Relaxed structures: Al0.875Ga0.125As/In0.1875Al0.3125Ga0.5P on GaAs(001)

Each layer is strained to the substrate's lattice, and an alloy is one quasirandom cell.

A superlattice of the two layers (Al29As24Ga15In4P24), relaxed in r2SCAN:
96
Lattice="7.9917 0 0 0 7.9917 0 0 0 33.2515" pbc="T T T"
Ga 4.002 3.997 0.733
Al 7.985 3.999 0.685
Al 4.001 7.985 0.695
Al 7.984 7.986 0.687
As 1.983 3.996 2.123
As 6.008 3.997 2.134
As 1.995 7.989 2.105
As 5.995 7.988 2.116
Al 1.995 1.993 3.533
Al 5.994 1.993 3.538
Al 1.996 5.996 3.534
Al 5.995 5.996 3.542
As -0.001 1.995 4.959
As 3.994 1.996 4.956
As 0.001 5.994 4.96
As 3.993 5.993 4.957
Al 0 3.996 6.379
Al 3.994 3.996 6.379
Al 0 7.989 6.379
Al 3.994 7.989 6.379
As 1.996 -0.001 7.798
As 5.994 0.002 7.796
As 1.996 3.994 7.8
As 5.994 3.992 7.799
Al 1.994 1.995 9.22
Al 5.997 1.996 9.223
Al 1.993 5.994 9.215
Ga 5.995 5.995 9.223
As 0 1.995 10.647
As 3.995 1.984 10.63
As 0.004 5.995 10.65
As 3.991 6.006 10.633
Ga 3.996 3.995 12.029
Al -0.001 0 12.073
Al 3.997 0.001 12.073
Al 7.991 3.994 12.065
As 2 -0.001 13.499
As 5.993 0.001 13.497
As 2.016 3.995 13.466
As 5.975 3.994 13.465
Al 2.019 2.012 14.905
Al 5.974 2.012 14.903
Al 2.02 5.979 14.902
Al 5.973 5.979 14.897
As 7.991 2.099 16.272
As 7.99 5.891 16.265
As 3.999 1.983 16.358
As 4 6.011 16.352
Ga 4 3.999 17.758
Al 7.99 3.998 17.792
Al 4 7.99 17.814
In 7.99 7.988 17.787
P 2.02 4.01 19.094
P 5.972 4 19.108
P 2.092 7.984 19.214
P 5.904 7.99 19.225
Ga 2.033 2.037 20.444
Ga 5.959 2.034 20.481
Al 2.03 5.964 20.485
Ga 5.956 5.961 20.494
P 0.02 2.091 21.714
P 3.975 2.014 21.821
P 0.001 5.897 21.75
P 3.992 5.985 21.858
Ga 0.02 3.975 23.143
In 0.027 0.016 23.162
Ga 3.981 0.023 23.168
Ga 3.982 3.981 23.156
P 5.986 3.905 24.427
P 5.9 0.101 24.537
P 2.014 3.995 24.513
P 2.103 -0.001 24.63
Al 2.029 2.033 25.887
Ga 5.952 2.041 25.88
Al 2.037 5.957 25.895
In 5.957 5.962 25.896
P 7.987 2.097 27.149
P 0.103 5.893 27.243
P 3.991 2.022 27.273
P 3.895 5.979 27.367
In 0.019 0.025 28.613
Al 3.978 0.024 28.628
Al 0.017 3.971 28.608
Ga 3.978 3.976 28.654
P 6 3.991 29.939
P 5.9 0.003 30.012
P 1.987 3.971 29.981
P 2.097 0.018 30.058
Ga 2.012 2.014 31.346
Ga 5.976 2.015 31.303
Al 2.012 5.974 31.306
Ga 5.975 5.975 31.294
P 7.98 1.997 32.63
P 3.997 5.971 32.642
P 7.987 5.992 32.608
P 4.005 2.016 32.663
